Relaxed point defects in Tl10Sr12O17 (C2/m)

Each is one defect in a periodic cell, named by the atoms that it adds and removes. Nearby atoms may have rearranged, and its site needn't be the most stable one. Unless it was free, the lattice is the bulk crystal's, which may come from another functional.

Sr in place of one O atom (O50Sr37Tl30, charge +4), loosely relaxed in r2SCAN+rVV10:
117
Lattice="0 10.7502 0 -12.1431 5.3751 -0.1286 4.4977 5.3751 17.4617" pbc="T T T"
O -12.131 5.375 -0.118
O -12.131 8.959 -0.124
O -12.131 12.54 -0.125
Tl -4.434 10.75 0.344
Tl -4.421 3.592 0.375
Tl -4.421 7.158 0.376
Sr -10.522 7.168 0.766
Sr -10.533 10.749 0.763
Sr -10.522 14.33 0.766
O -2.797 5.375 1.312
O -2.815 8.967 1.331
O -2.816 12.534 1.331
O -9.002 5.374 1.702
O -9.018 8.969 1.715
O -9.017 12.529 1.715
Sr -1.287 3.572 2.187
Sr -1.286 7.178 2.187
Sr -1.258 10.75 2.192
Tl -7.388 7.173 2.576
Tl -7.402 10.749 2.564
Tl -7.387 14.323 2.575
O 0.345 1.801 3.114
O 0.345 8.949 3.114
O 0.301 5.375 3.171
Tl -4.157 5.375 3.44
Tl -4.131 9.036 3.406
Tl -4.131 12.465 3.408
Sr -10.216 8.947 3.881
Sr -10.216 12.552 3.881
Sr -10.213 16.124 3.873
O -2.537 10.75 4.4
O -2.511 3.575 4.455
O -2.509 7.175 4.454
O -8.726 7.174 4.856
O -8.734 10.75 4.881
O -8.725 14.326 4.857
Sr -0.921 5.375 5.213
Sr -0.948 8.988 5.273
Sr -0.948 12.512 5.273
Tl -7.192 8.966 5.719
Tl -7.19 12.534 5.719
Tl -7.158 16.126 5.728
O 0.494 3.607 6.335
O 0.494 7.144 6.336
Tl -3.872 7.508 6.318
O 0.563 10.75 6.303
Tl -3.873 13.992 6.321
Tl -3.769 10.75 6.719
Sr -10.008 10.751 7.048
Sr -9.963 14.353 7.015
Sr -9.963 17.896 7.015
O -2.206 8.919 7.394
O -2.205 12.578 7.395
O -8.472 8.979 7.978
O -8.471 12.521 7.976
O -8.445 16.125 7.966
Sr -0.812 10.75 8.442
Sr -0.628 7.351 8.505
Sr -0.628 14.147 8.504
Sr -3.66 5.379 8.693
Sr -6.932 7.23 8.901
Sr -6.843 10.75 8.884
Sr -6.932 14.27 8.901
O 0.67 5.375 9.314
O 0.82 8.98 9.318
O 0.82 12.519 9.316
O -5.512 16.126 9.728
O -5.456 8.977 9.955
O -5.457 12.524 9.954
Sr 2.36 3.592 10.323
Sr 2.36 7.159 10.323
Sr 2.354 10.75 10.303
Tl -3.871 10.75 10.614
Tl -3.843 7.505 10.937
Tl -3.844 13.995 10.935
O -8.233 10.751 11.033
O -8.209 14.322 11.037
O -8.209 17.928 11.038
Tl -0.487 5.376 11.644
Tl -0.469 8.978 11.709
Tl -0.468 12.523 11.707
Sr -6.634 16.125 11.991
Sr -6.694 8.998 12.071
Sr -6.693 12.502 12.071
O 1.093 7.168 12.481
O 1.095 10.75 12.49
O 1.094 14.334 12.48
O -5.096 10.749 12.944
O -5.1 14.289 12.877
O -5.1 17.961 12.877
Sr 2.622 8.965 13.442
Sr 2.622 12.537 13.443
Sr 2.583 5.376 13.466
Tl -3.472 16.122 13.846
Tl -3.495 9.031 13.9
Tl -3.493 12.465 13.899
O -7.972 12.541 14.238
O -7.918 16.126 14.186
O -7.973 19.71 14.239
Tl -0.233 7.179 14.768
Tl -0.218 10.751 14.794
Tl -0.233 14.323 14.767
Sr -6.358 10.75 15.146
Sr -6.335 14.33 15.12
Sr -6.335 17.92 15.12
O 1.395 8.962 15.633
O 1.395 12.538 15.634
O 1.375 16.125 15.647
O -4.809 8.961 16.021
O -4.808 12.538 16.021
O -4.819 16.125 16.02
Sr 2.906 7.166 16.566
Sr 2.921 10.75 16.558
Sr 2.905 14.335 16.568
Tl -3.203 14.335 16.937
Tl -3.203 17.909 16.935
Tl -3.192 10.747 16.972

Sr in place of one O atom (O50Sr37Tl30, charge +3, atomic moments summing to 0.4 μB), loosely relaxed in r2SCAN+rVV10:
117
Lattice="0 10.7502 0 -12.1431 5.3751 -0.1286 4.4977 5.3751 17.4617" pbc="T T T"
Tl -4.366 6.865 -0.009
O -0.036 7.197 0.016
O -0.024 10.726 0.013
Sr -4.573 11.278 -0.021
Tl -4.374 3.733 0.335
Sr -10.577 7.171 0.782
Sr -10.595 10.743 0.792
Sr -10.582 14.345 0.804
O -2.786 5.347 1.17
O -2.878 12.448 1.174
O -9.12 12.553 1.74
O -9.072 5.408 1.785
Tl -5.538 8.859 1.767
O -9.113 8.955 1.762
Sr -1.378 3.549 2.192
Sr -1.306 7.085 2.242
Sr -1.304 10.802 2.25
Tl -7.454 14.338 2.629
Tl -7.665 7.106 2.673
Tl -7.636 10.867 2.673
O 0.203 1.76 3.109
O 0.195 5.375 3.112
O 0.194 8.95 3.101
Tl -4.191 5.381 3.634
Tl -4.181 12.518 3.63
Sr -10.394 8.957 3.919
Sr -10.361 12.552 3.936
Sr -10.362 16.101 3.946
Tl -4.108 8.963 4.316
O -2.601 3.563 4.411
O -2.524 7.172 4.442
O -2.522 10.727 4.445
O -8.849 7.162 4.789
O -8.864 10.749 4.814
O -8.812 14.324 4.833
Sr -1.08 5.357 5.371
Sr -0.998 8.949 5.404
Sr -1.075 12.538 5.376
Tl -7.258 8.965 5.723
Tl -7.224 12.535 5.705
Tl -7.217 16.113 5.698
O 0.512 3.575 6.309
O 0.536 7.16 6.316
O 0.543 10.748 6.318
Tl -3.818 14.323 6.871
Tl -3.793 7.121 7.044
Sr -10.022 17.918 7.048
Sr -10.034 10.746 7.053
Tl -3.799 10.775 7.06
Sr -9.994 14.326 7.057
O -2.195 5.375 7.534
O -2.178 8.955 7.545
O -2.198 12.528 7.535
O -8.454 8.961 7.947
O -8.424 12.537 7.929
O -8.411 16.125 7.908
Sr -0.761 7.161 8.513
Sr -0.755 10.75 8.507
Sr -0.786 14.327 8.506
Sr -6.811 7.176 8.847
Sr -6.821 10.745 8.862
Sr -6.793 14.329 8.851
O 0.836 5.37 9.402
O 0.856 8.956 9.389
O 0.847 12.54 9.39
O -5.407 8.963 9.837
O -5.398 12.534 9.819
O -5.397 16.132 9.811
Sr 2.424 3.583 10.286
Sr 2.439 7.165 10.282
Sr 2.45 10.751 10.264
Tl -3.799 7.179 10.51
Tl -3.799 10.75 10.516
Tl -3.793 14.335 10.483
O -8.143 10.751 11.048
O -8.119 14.331 11.017
O -8.124 17.918 11.019
Tl -0.402 5.358 11.602
Tl -0.385 8.988 11.557
Tl -0.392 12.539 11.603
Sr -6.542 8.962 11.982
Sr -6.523 12.539 11.973
Sr -6.52 16.124 11.966
O 1.198 7.186 12.488
O 1.212 10.741 12.455
O 1.19 14.335 12.508
O -5.016 10.744 12.916
O -5.006 14.333 12.893
O -5.019 17.921 12.902
Sr 2.712 5.386 13.409
Sr 2.755 8.967 13.378
Sr 2.738 12.528 13.364
Tl -3.417 8.951 13.705
Tl -3.408 12.548 13.707
Tl -3.423 16.124 13.711
O -7.84 12.527 14.196
O -7.836 16.12 14.181
O -7.866 19.72 14.221
Tl -0.143 7.278 14.491
Tl -0.158 10.701 14.578
Tl -0.148 14.326 14.636
Sr -6.221 10.751 15.117
Sr -6.247 14.331 15.084
Sr -6.258 17.907 15.088
O 1.515 12.521 15.535
O 1.449 8.953 15.552
O 1.414 16.127 15.662
O -4.769 12.566 16.095
O -4.82 16.134 16.095
O -4.778 19.657 16.106
Sr 3.021 14.336 16.417
Sr 3.016 7.186 16.483
Sr 3.022 10.723 16.472
Tl -3.174 10.749 16.938
Tl -3.298 14.353 16.907
Tl -3.288 17.943 16.933
O -7.625 14.321 17.324

Sr in place of one O atom (O50Sr37Tl30, charge +1, atomic moments summing to 1.4 μB), relaxed in r2SCAN+rVV10:
117
Lattice="0 10.7502 0 -12.1431 5.3751 -0.1286 4.4977 5.3751 17.4617" pbc="T T T"
O -0.096 7.188 0.011
Tl -4.399 3.773 0.43
Sr -10.573 7.165 0.786
Sr -10.607 10.743 0.782
Sr -10.646 14.329 0.794
O -2.798 5.306 1.239
O -2.855 12.503 1.183
O -9.115 5.353 1.708
O -9.082 8.965 1.711
Tl -4.21 8.954 1.655
O -9.119 12.552 1.682
Sr -1.367 3.543 2.22
Sr -1.348 7.072 2.268
Sr -1.33 10.808 2.265
Tl -7.458 7.163 2.587
Tl -7.486 10.746 2.568
Tl -7.481 14.335 2.563
O 0.246 1.768 3.117
O 0.234 5.367 3.117
O 0.203 8.941 3.114
Tl -4.165 5.43 3.628
Tl -4.152 12.467 3.625
Sr -10.326 8.948 3.9
Sr -10.317 12.537 3.901
Sr -10.309 16.11 3.909
O -2.559 3.556 4.461
O -2.497 7.105 4.493
Tl -4.24 8.924 4.501
O -2.504 10.783 4.475
O -8.829 7.161 4.835
O -8.82 10.743 4.813
O -8.793 14.318 4.818
Sr -1.037 5.346 5.377
Sr -1.028 8.948 5.38
Sr -1.034 12.535 5.377
Tl -7.29 8.953 5.728
Tl -7.202 12.526 5.665
Tl -7.204 16.132 5.673
O 0.564 3.573 6.32
O 0.564 7.162 6.312
O 0.565 10.736 6.316
Tl -3.774 14.312 6.804
Sr -10.007 10.747 7.04
Sr -9.978 14.326 7.027
Sr -10.007 17.909 7.048
Tl -3.777 7.091 7.093
Tl -3.783 10.776 7.086
O -2.149 5.358 7.55
O -2.153 12.538 7.544
O -2.152 8.948 7.575
O -8.413 12.536 7.938
O -8.402 16.121 7.925
O -8.451 8.959 7.98
Sr -0.733 7.161 8.498
Sr -0.733 10.744 8.491
Sr -0.764 14.323 8.505
Sr -6.78 14.329 8.829
Sr -6.807 7.171 8.853
Sr -6.814 10.749 8.859
O 0.856 5.373 9.397
O 0.878 8.955 9.373
O 0.855 12.535 9.396
O -5.41 12.538 9.846
O -5.409 16.126 9.84
O -5.425 8.963 9.864
Sr 2.42 3.584 10.29
Sr 2.445 7.168 10.277
Sr 2.456 10.749 10.258
Tl -3.817 7.178 10.55
Tl -3.811 10.747 10.54
Tl -3.8 14.336 10.501
O -8.148 10.754 11.043
O -8.12 14.329 11.011
O -8.132 17.918 11.022
Tl -0.386 8.999 11.536
Tl -0.412 5.359 11.59
Tl -0.396 12.536 11.605
Sr -6.58 8.963 12.001
Sr -6.548 12.542 11.998
Sr -6.552 16.119 11.987
O 1.208 10.741 12.413
O 1.187 7.194 12.461
O 1.166 14.35 12.485
O -5.057 10.74 12.927
O -5.042 14.334 12.914
O -5.079 17.92 12.915
Sr 2.681 5.391 13.41
Sr 2.727 8.976 13.381
Sr 2.684 12.536 13.37
Tl -3.475 8.939 13.736
Tl -3.455 12.54 13.763
Tl -3.472 16.127 13.752
O -7.883 12.536 14.195
O -7.902 16.123 14.19
O -7.938 19.725 14.228
Tl -0.18 7.304 14.456
Tl -0.217 10.666 14.58
Tl -0.179 14.339 14.668
Sr -6.296 10.745 15.119
Sr -6.289 14.339 15.109
Sr -6.349 17.906 15.101
O 1.413 8.952 15.534
O 1.439 12.555 15.5
O 1.366 16.184 15.615
O -4.828 12.544 16.073
O -4.867 16.156 16.067
O -4.866 19.64 16.076
Sr 2.977 7.207 16.505
Sr 2.913 10.751 16.506
Sr 2.898 14.34 16.461
Tl -3.287 10.703 16.942
Tl -3.254 14.342 16.939
Tl -3.355 17.937 16.918
Tl -0.205 12.143 17.366
Sr -0.145 16.816 17.399
O 4.496 8.962 17.45
O 4.443 16.112 17.457

Sr in place of one O atom (O50Sr37Tl30, charge -1, atomic moments summing to 0.5 μB), loosely relaxed in r2SCAN+rVV10:
117
Lattice="0 10.7502 0 -12.1431 5.3751 -0.1286 4.4977 5.3751 17.4617" pbc="T T T"
Tl -4.393 3.642 0.365
Tl -4.468 7.266 0.381
Tl -4.432 10.793 0.38
Sr -10.581 7.178 0.767
Sr -10.582 10.78 0.793
Sr -10.557 14.351 0.775
O -2.822 1.813 1.232
O -2.771 5.398 1.209
O -2.82 9.019 1.24
O -9.082 5.403 1.716
O -9.121 8.973 1.712
O -9.116 12.561 1.774
Sr -1.338 3.597 2.167
Sr -1.342 7.213 2.157
Sr -1.351 10.783 2.212
Tl -7.494 7.221 2.537
Tl -7.442 14.353 2.535
Tl -7.495 10.778 2.579
O 0.238 1.794 3.132
O 0.217 5.413 3.145
O 0.255 8.988 3.111
Tl -4.338 5.707 3.303
Tl -4.175 12.579 3.529
Tl -4.185 9.013 3.592
Sr -10.352 8.964 3.88
Sr -10.315 12.572 3.894
Sr -10.337 16.146 3.882
O -2.476 3.546 4.327
O -2.524 7.244 4.371
O -2.574 10.766 4.474
O -8.86 7.198 4.799
O -8.869 10.751 4.776
O -8.821 14.354 4.845
Sr -1.069 5.398 5.228
Sr -1.035 8.984 5.323
Sr -1.123 12.567 5.424
Tl -7.222 8.946 5.608
Tl -7.179 12.568 5.646
Tl -7.275 16.145 5.622
Tl -4.198 14.874 5.955
O 0.503 3.626 6.309
O 0.477 7.137 6.325
O 0.531 10.758 6.309
Tl -3.874 7.296 6.673
Tl -3.823 10.636 6.762
Sr -9.972 10.759 6.986
Sr -10.027 14.336 7.013
Sr -9.988 17.89 7.002
O -2.127 8.975 7.497
O -2.075 12.601 7.73
O -8.457 8.908 7.916
O -8.464 12.535 7.919
O -8.49 16.104 7.96
Sr -0.705 7.263 8.517
Sr -0.766 10.748 8.53
Sr -0.516 14.29 8.517
Sr -6.795 7.106 8.801
Sr -6.837 10.663 8.765
Sr -3.855 13.678 8.83
Sr -6.978 14.329 8.857
O 0.896 5.402 9.302
O 0.858 8.937 9.363
O 0.895 12.541 9.367
O -5.539 12.409 9.695
O -5.383 16.019 9.728
O -5.412 8.879 9.82
Sr 2.474 3.564 10.28
Sr 2.442 7.143 10.276
Sr 2.409 10.751 10.3
Tl -3.791 7.024 10.409
Tl -3.837 10.591 10.552
O -8.143 10.706 10.984
O -8.144 14.329 11.006
O -8.11 17.877 10.99
Tl -0.309 5.446 11.626
Tl -0.381 8.962 11.682
Tl -0.392 12.568 11.699
Tl -3.159 14.784 11.731
Sr -6.536 12.494 11.924
Sr -6.559 8.902 11.985
Sr -6.452 16.077 11.984
O 1.207 14.342 12.438
O 1.265 7.197 12.462
O 1.205 10.736 12.477
O -5.077 10.708 12.871
O -5.063 17.932 12.923
O -5.148 14.174 12.972
Sr 2.717 5.371 13.396
Sr 2.752 8.966 13.397
Sr 2.723 12.536 13.396
Tl -3.46 8.984 13.756
Tl -3.523 12.472 13.875
O -7.893 12.522 14.183
O -7.857 16.141 14.172
Tl -3.184 16.597 14.151
O -7.892 19.703 14.19
Tl -0.102 7.23 14.734
Tl -0.151 10.785 14.753
Tl -0.187 14.37 14.78
Sr -6.318 10.742 15.092
Sr -6.288 14.338 15.112
Sr -6.261 17.916 15.116
O 1.469 12.561 15.54
O 1.492 8.99 15.578
O 1.455 16.159 15.557
O -4.813 9.004 16.045
O -4.83 12.518 16.047
O -4.872 16.096 16.132
Sr 2.94 7.179 16.527
Sr 2.954 10.779 16.518
Sr 2.921 14.357 16.523
Tl -3.201 10.775 16.947
Tl -3.245 14.398 16.941
Tl -3.099 18.068 16.969
O -7.644 10.764 17.321
O -7.641 14.339 17.316
O -7.636 17.954 17.308

Sr in place of one Tl atom (O51Sr37Tl29, charge +1), loosely relaxed in r2SCAN+rVV10:
117
Lattice="0 10.7502 0 -12.1431 5.3751 -0.1286 4.4977 5.3751 17.4617" pbc="T T T"
O -12.128 5.373 -0.128
O -12.124 8.97 -0.113
O -12.125 12.525 -0.115
Tl -4.408 3.546 0.362
Tl -4.405 7.201 0.359
Tl -4.404 10.748 0.376
Sr -10.544 7.158 0.777
Sr -10.513 10.748 0.795
Sr -10.545 14.337 0.775
O -2.811 8.959 1.278
O -2.812 12.537 1.277
O -2.904 5.372 1.412
O -9.063 5.371 1.746
O -9.015 8.92 1.755
O -9.017 12.578 1.754
Sr -1.297 3.57 2.199
Sr -1.297 7.175 2.198
Sr -1.32 10.749 2.199
Tl -7.476 7.153 2.595
Tl -7.428 10.75 2.605
Tl -7.474 14.343 2.595
O 0.265 1.799 3.128
O 0.29 5.373 3.124
O 0.265 8.948 3.126
Sr -4.148 5.371 3.572
Tl -4.149 8.987 3.56
Tl -4.15 12.51 3.559
Sr -10.296 8.956 3.922
Sr -10.296 12.54 3.922
Sr -10.337 16.124 3.921
O -2.634 3.652 4.385
O -2.636 7.092 4.382
O -2.589 10.749 4.405
O -8.804 7.153 4.848
O -8.805 14.345 4.848
O -8.79 10.748 4.854
Sr -1.081 8.942 5.327
Sr -1.08 12.553 5.327
Sr -1.023 5.373 5.357
Tl -7.225 8.954 5.711
Tl -7.225 12.541 5.71
Tl -7.251 16.124 5.68
O 0.514 3.578 6.296
O 0.514 7.169 6.298
O 0.491 10.749 6.294
Tl -3.826 10.745 6.84
Tl -3.795 7.165 6.891
Tl -3.799 14.325 6.889
Sr -10.029 10.748 7.045
Sr -10.046 14.331 7.035
Sr -10.047 17.916 7.033
O -2.187 5.371 7.504
O -2.211 8.944 7.487
O -2.211 12.551 7.486
O -8.465 8.954 7.945
O -8.465 12.543 7.943
O -8.422 16.125 7.87
Sr -0.8 7.167 8.502
Sr -0.817 10.749 8.481
Sr -0.799 14.328 8.502
Sr -6.842 7.169 8.855
Sr -6.844 10.749 8.856
Sr -6.845 14.328 8.855
O 0.816 5.373 9.375
O 0.817 8.963 9.369
O 0.818 12.532 9.369
O -5.451 8.958 9.836
O -5.45 12.543 9.835
O -5.454 16.124 9.838
Sr 2.387 3.582 10.298
Sr 2.388 7.166 10.295
Sr 2.391 10.748 10.283
Tl -3.845 7.167 10.518
Tl -3.842 10.752 10.509
Tl -3.843 14.336 10.517
O -8.171 10.749 11.025
O -8.177 14.336 11.025
O -8.177 17.911 11.024
Tl -0.417 5.374 11.637
Tl -0.421 8.961 11.636
Tl -0.419 12.537 11.636
Sr -6.592 8.953 11.996
Sr -6.591 12.542 11.995
Sr -6.598 16.123 11.996
O 1.16 7.168 12.491
O 1.167 10.748 12.476
O 1.159 14.329 12.492
O -5.072 10.747 12.891
O -5.075 14.333 12.897
O -5.075 17.911 12.897
Sr 2.673 5.373 13.414
Sr 2.668 8.96 13.433
Sr 2.668 12.537 13.43
Tl -3.482 8.951 13.731
Tl -3.482 12.538 13.732
Tl -3.481 16.12 13.736
O -7.909 12.541 14.212
O -7.922 16.124 14.236
O -7.91 19.705 14.213
Tl -0.186 7.156 14.73
Tl -0.186 10.748 14.737
Tl -0.184 14.339 14.733
Sr -6.296 10.746 15.108
Sr -6.302 14.333 15.113
Sr -6.301 17.912 15.114
O 1.421 8.959 15.632
O 1.423 12.535 15.63
O 1.431 16.124 15.605
O -4.812 8.955 16.05
O -4.814 12.539 16.05
O -4.809 16.122 16.058
Sr 2.935 7.164 16.543
Sr 2.934 14.333 16.543
Sr 2.914 10.747 16.578
Tl -3.222 10.745 16.91
Tl -3.209 14.324 16.906
Tl -3.208 17.916 16.906

Tl in place of one O atom (O50Sr36Tl31, charge +1), loosely relaxed in r2SCAN+rVV10:
117
Lattice="0 10.7502 0 -12.1431 5.3751 -0.1286 4.4977 5.3751 17.4617" pbc="T T T"
Tl -4.414 3.602 0.388
Tl -4.415 7.146 0.39
Tl -4.419 10.747 0.378
Sr -10.567 7.169 0.774
Sr -10.576 10.749 0.784
Sr -10.566 14.329 0.774
O -2.818 1.795 1.259
O -2.819 5.374 1.263
O -2.818 8.954 1.261
O -9.063 5.374 1.699
O -9.079 8.964 1.725
O -9.078 12.535 1.725
Sr -1.345 3.582 2.2
Sr -1.345 7.167 2.2
Sr -1.327 10.75 2.19
Tl -7.456 7.169 2.573
Tl -7.469 10.749 2.584
Tl -7.457 14.333 2.575
O 0.265 1.794 3.111
O 0.264 8.955 3.111
O 0.203 5.375 3.194
Tl -4.181 8.918 3.494
Tl -4.183 12.576 3.484
Tl -4.17 5.376 3.667
Sr -10.322 8.955 3.895
Sr -10.323 12.546 3.895
Sr -10.302 16.124 3.883
O -2.572 10.752 4.384
O -2.56 3.574 4.458
O -2.559 7.176 4.455
O -8.825 7.164 4.828
O -8.871 10.752 4.827
O -8.825 14.335 4.828
Sr -1.074 5.376 5.315
Sr -1.022 8.969 5.328
Sr -1.02 12.53 5.326
Tl -7.252 8.962 5.627
Tl -7.255 12.535 5.631
Tl -7.208 16.124 5.665
O 0.486 3.62 6.345
O 0.486 7.128 6.345
O 0.571 10.749 6.284
Tl -3.965 10.761 6.399
Tl -3.969 7.841 6.745
Tl -3.961 13.682 6.72
Sr -10.011 10.748 7.041
Sr -9.99 14.344 7.026
Sr -9.99 17.903 7.026
O -2.052 8.943 7.52
O -2.056 12.55 7.514
O -8.422 8.958 7.943
O -8.424 12.538 7.944
O -8.412 16.124 7.939
Tl -3.507 5.378 8.328
Sr -0.8 10.749 8.475
Sr -0.669 7.275 8.554
Sr -0.673 14.22 8.552
Sr -6.805 7.191 8.832
Sr -6.799 10.748 8.819
Sr -6.804 14.304 8.832
O 0.832 5.371 9.37
O 0.873 8.956 9.375
O 0.872 12.54 9.374
O -5.341 16.122 9.719
O -5.4 8.975 9.855
O -5.401 12.522 9.856
Sr 2.444 3.584 10.294
Sr 2.445 7.163 10.294
Sr 2.433 10.748 10.275
Tl -3.801 10.752 10.489
Tl -3.728 7.399 10.746
Tl -3.729 14.103 10.744
O -8.135 10.747 11.011
O -8.109 14.335 11
O -8.109 17.91 10.999
Tl -0.401 5.374 11.635
Tl -0.379 8.979 11.666
Tl -0.38 12.521 11.665
Sr -6.529 16.122 11.946
Sr -6.582 8.972 12.01
Sr -6.582 12.523 12.01
O 1.186 7.175 12.467
O 1.199 10.749 12.47
O 1.186 14.322 12.466
O -5.052 10.748 12.919
O -5.061 14.321 12.896
O -5.062 17.922 12.897
Sr 2.67 5.373 13.42
Sr 2.703 8.963 13.409
Sr 2.704 12.535 13.408
Tl -3.463 8.998 13.824
Tl -3.463 12.496 13.823
Tl -3.453 16.122 13.794
O -7.906 12.537 14.2
O -7.869 16.123 14.164
O -7.905 19.71 14.2
Tl -0.176 7.173 14.742
Tl -0.176 14.322 14.742
Tl -0.165 10.75 14.754
Sr -6.314 10.747 15.122
Sr -6.301 14.332 15.104
Sr -6.3 17.914 15.104
O 1.441 8.962 15.579
O 1.442 12.536 15.579
O 1.425 16.123 15.594
O -4.814 8.956 16.043
O -4.815 12.54 16.042
O -4.824 16.123 16.06
Sr 2.923 7.169 16.538
Sr 2.931 10.749 16.539
Sr 2.924 14.329 16.539
Tl -3.219 14.336 16.939
Tl -3.217 17.91 16.939
Tl -3.213 10.75 16.953
O -7.642 10.749 17.32
O -7.641 14.338 17.323
O -7.64 17.91 17.323

Tl in place of one O atom (O50Sr36Tl31, charge +3), relaxed in r2SCAN+rVV10:
117
Lattice="0 10.7502 0 -12.1431 5.3751 -0.1286 4.4977 5.3751 17.4617" pbc="T T T"
Tl -4.418 10.75 0.346
Tl -4.408 3.593 0.375
Tl -4.409 7.154 0.376
Sr -10.529 7.17 0.761
Sr -10.539 10.749 0.76
Sr -10.53 14.326 0.761
O -2.793 5.374 1.292
O -2.807 8.961 1.301
O -2.806 12.538 1.302
O -9.019 5.373 1.701
O -9.038 8.968 1.719
O -9.037 12.529 1.72
Sr -1.304 3.575 2.198
Sr -1.305 7.175 2.198
Sr -1.273 10.749 2.186
Tl -7.411 7.174 2.57
Tl -7.422 10.748 2.559
Tl -7.411 14.322 2.569
O 0.319 1.799 3.111
O 0.319 8.949 3.112
O 0.261 5.375 3.182
Tl -4.144 9.025 3.429
Tl -4.142 12.478 3.429
Tl -4.165 5.376 3.496
Sr -10.253 8.952 3.885
Sr -10.252 12.546 3.886
Sr -10.241 16.124 3.876
O -2.545 10.751 4.399
O -2.549 3.581 4.49
O -2.553 7.169 4.493
O -8.76 7.176 4.847
O -8.759 14.323 4.845
O -8.774 10.748 4.861
Sr -0.974 5.375 5.265
Sr -0.977 8.981 5.287
Sr -0.974 12.519 5.287
Tl -7.209 8.969 5.684
Tl -7.209 12.527 5.684
Tl -7.182 16.124 5.695
O 0.485 3.61 6.341
O 0.484 7.141 6.34
O 0.561 10.749 6.299
Tl -3.919 7.541 6.446
Tl -3.918 13.961 6.44
Tl -3.761 10.751 6.74
Sr -10.01 10.751 7.048
Sr -9.979 14.343 7.019
Sr -9.979 17.905 7.02
O -2.198 8.955 7.415
O -2.198 12.543 7.414
O -8.429 16.124 7.945
O -8.445 8.971 7.953
O -8.444 12.529 7.954
Sr -0.681 7.301 8.515
Sr -0.797 10.75 8.455
Sr -0.683 14.199 8.516
Tl -3.514 5.373 8.628
Sr -6.867 7.215 8.848
Sr -6.865 14.283 8.847
Sr -6.826 10.749 8.858
O 0.739 5.373 9.336
O 0.821 8.968 9.336
O 0.82 12.532 9.336
O -5.423 16.125 9.674
O -5.426 8.973 9.903
O -5.426 12.526 9.903
Sr 2.392 3.588 10.296
Sr 2.392 7.161 10.295
Sr 2.392 10.75 10.274
Tl -3.841 10.748 10.578
Tl -3.794 7.471 10.825
Tl -3.793 14.024 10.823
O -8.191 10.749 11.018
O -8.158 14.333 11.004
O -8.158 17.916 11.005
Tl -0.442 5.375 11.648
Tl -0.423 8.975 11.681
Tl -0.422 12.526 11.681
Sr -6.581 16.124 11.941
Sr -6.643 8.984 12.029
Sr -6.644 12.513 12.028
O 1.149 7.175 12.47
O 1.15 10.749 12.469
O 1.15 14.321 12.47
O -5.059 14.311 12.839
O -5.059 17.936 12.842
O -5.068 10.748 12.916
Sr 2.627 5.374 13.443
Sr 2.664 8.966 13.426
Sr 2.664 12.532 13.427
Tl -3.439 16.121 13.8
Tl -3.47 9.016 13.86
Tl -3.468 12.479 13.859
O -7.929 12.541 14.21
O -7.872 16.123 14.152
O -7.929 19.706 14.209
Tl -0.193 7.177 14.747
Tl -0.193 14.32 14.748
Tl -0.179 10.749 14.764
Sr -6.33 10.748 15.127
Sr -6.308 14.33 15.1
Sr -6.308 17.916 15.101
O 1.426 8.962 15.607
O 1.426 12.535 15.608
O 1.409 16.124 15.625
O -4.801 8.956 16.018
O -4.8 12.54 16.017
O -4.811 16.123 16.021
Sr 2.929 7.169 16.547
Sr 2.94 10.748 16.538
Sr 2.929 14.329 16.548
Tl -3.203 14.337 16.928
Tl -3.203 17.905 16.928
Tl -3.192 10.746 16.957
O -7.625 10.749 17.328
O -7.627 14.337 17.33
O -7.628 17.91 17.33
